Relaxed surfaces of LaPd2Ga (Pnma)

Miller indices refer to the conventional cell with roughly a = 7.7 Å, b = 7.0 Å, c = 5.9 Å. A slab's termination, or an adsorbate's site, needn't be the most stable one. Unless it was free, the lattice is the bulk crystal's, which may come from another functional.

A (100) slab (4 Ga, 4 La and 8 Pd atoms), relaxed in RPBE:
16
Lattice="5.953 0 0 0 7.1836 0 0 0 22.8845" pbc="T T F"
La 2.02 1.796 8.064
Ga 0.939 5.388 8.458
Pd 5.575 0.381 9.023
Pd 5.575 3.211 9.023
Pd 2.367 3.947 10.096
Pd 2.367 6.829 10.096
Ga 3.901 1.796 10.507
La 4.998 5.388 11.089
La 0.955 1.796 11.796
Ga 2.052 5.388 12.378
Pd 3.586 0.355 12.788
Pd 3.586 3.237 12.788
Pd 0.378 3.973 13.861
Pd 0.378 6.803 13.861
Ga 5.014 1.796 14.426
La 3.933 5.388 14.821

A (100) slab with CO added as an adsorbate (1 C, 4 Ga, 4 La, 1 O and 8 Pd atoms), relaxed in RPBE with the first 8 atoms held:
18
Lattice="5.953 0 0 0 7.1836 0 0 0 22.8845" pbc="T T F"
La 2.02 1.796 6.814
Ga 0.939 5.388 7.208
Pd 5.575 0.381 7.773
Pd 5.575 3.211 7.773
Pd 2.367 3.947 8.846
Pd 2.367 6.829 8.846
Ga 3.901 1.796 9.257
La 4.998 5.388 9.839
La 0.981 1.794 10.524
Ga 2.051 5.387 11.127
Pd 3.585 0.349 11.54
Pd 3.584 3.243 11.542
Pd 0.358 4.001 12.712
Pd 0.379 6.777 12.736
Ga 5.021 1.793 13.105
La 3.778 5.393 13.751
C 0.56 5.371 14.352
O 1.521 5.361 15.125
